Relaxed crystal structures

LiSrB3S6 (Cc), relaxed in r2SCAN:
{"group": "Cc", "cell": {"a": 15.008, "b": 8.744, "c": 7.938, "beta": 116.85}, "sites": [["Li", "4a", 0, 0.1062, 0], ["Sr", "4a", 0.1612, 0.3807, 0.4602], ["B", "4a", 0.2007, 0.0387, 0.8907], ["B", "4a", 0.3267, 0.32, 0.9062], ["B", "4a", 0.4224, 0.0067, 0.9945], ["S", "4a", 0.0294, 0.3917, 0.0377], ["S", "4a", 0.0872, 0.049, 0.3566], ["S", "4a", 0.2043, 0.2459, 0.8624], ["S", "4a", 0.3058, 0.0893, 0.4467], ["S", "4a", 0.3234, 0.4839, 0.3432], ["S", "4a", 0.4422, 0.2119, -0.0028]]}

BS2 (P21/c), relaxed in r2SCAN:
{"group": "P2_1/c", "cell": {"a": 7.016, "b": 10.592, "c": 8.045, "beta": 117.56}, "sites": [["B", "4e", 0.9803, 0.1335, 0.248], ["B", "4e", 0.1663, 0.3655, 0.2646], ["S", "4e", 0.9187, 0.3005, 0.2419], ["S", "4e", 0.237, 0.086, 0.272], ["S", "4e", 0.3758, 0.2605, 0.282], ["S", "4e", 0.2366, 0.5312, 0.2718]]}

B2S3 (R-3c), relaxed in r2SCAN:
{"group": "R-3c", "cell": {"a": 5.453, "c": 22.118}, "sites": [["B", "12c", 0, 0, 0.0837], ["S", "18e", 0.3323, 0, 0.25]]}

B8S15 (Cm), relaxed in r2SCAN:
{"group": "Cm", "cell": {"a": 15.319, "b": 26.564, "c": 4.178, "beta": 114.61}, "sites": [["B", "4b", 0.5, 0.1665, 0], ["B", "4b", 0.4806, 0.0521, -0.0075], ["B", "4b", 0.6814, 0.2148, 0.0036], ["B", "4b", 0.8385, 0.2671, 0.0101], ["S", "2a", 0.4051, 0, -0.0031], ["S", "4b", 0.5939, 0.0393, -0.0186], ["S", "4b", 0.4263, 0.1132, -0.0047], ["S", "4b", 0.7973, 0.203, -0.0002], ["S", "4b", 0.6446, 0.2783, 0.0159], ["S", "4b", 0.7631, 0.3178, 0.0217], ["S", "4b", 0.6159, 0.1568, -0.0077], ["S", "4b", 0.9574, 0.2703, 0.0084]]}

BS2 (Cm), relaxed in r2SCAN:
{"group": "Cm", "cell": {"a": 12.87, "b": 5.892, "c": 4.199, "beta": 120.64}, "sites": [["B", "4b", 0, 0.2338, 0], ["S", "2a", 0.9055, 0, -0.0261], ["S", "2a", 0.9275, 0.5, -0.0132], ["S", "4b", 0.1416, 0.1778, 0.0319]]}

BS2 (Cm), relaxed in r2SCANh:
{"group": "Cm", "cell": {"a": 12.874, "b": 5.882, "c": 4.202, "beta": 120.64}, "sites": [["B", "4b", 0, 0.2338, 0], ["S", "2a", 0.9057, 0, -0.0258], ["S", "2a", 0.9276, 0.5, -0.0131], ["S", "4b", 0.1412, 0.1775, 0.0316]]}

B2S3 (Cm), relaxed in r2SCAN:
{"group": "Cm", "cell": {"a": 10.864, "b": 18.823, "c": 4.181, "beta": 115.83}, "sites": [["B", "4b", 0.5631, 0.0827, 0], ["B", "4b", 0.3468, 0.1783, 0.0009], ["B", "4b", 0.5986, 0.2387, 0.0012], ["S", "4b", 0.3986, 0.0863, 0.0017], ["S", "4b", 0.4348, 0.2588, 0.0018], ["S", "4b", 0.6754, 0.1546, 0.0008], ["S", "2a", 0.6509, 0, 0], ["S", "4b", 0.1793, 0.1759, 0.0043]]}

B2S3 (P1), relaxed in r2SCAN:
{"group": "P1", "cell": {"a": 8.261, "b": 8.267, "c": 4.183, "alpha": 81.77, "beta": 116.03, "gamma": 119.97}, "sites": [["B", "1a", 0.3333, 0.6667, 0], ["B", "1a", 0.5973, 0.4963, -0.0007], ["B", "1a", 0.502, 0.1001, -0.003], ["B", "1a", 0.8992, 0.4011, 0.0021], ["S", "1a", 0.5686, 0.7024, -0.0006], ["S", "1a", 0.2956, 0.8654, -0.0051], ["S", "1a", 0.1345, 0.431, 0.0011], ["S", "1a", 0.4087, 0.2591, -0.0065], ["S", "1a", 0.7398, 0.1497, -0.0007], ["S", "1a", 0.8496, 0.5886, 0.0022]]}
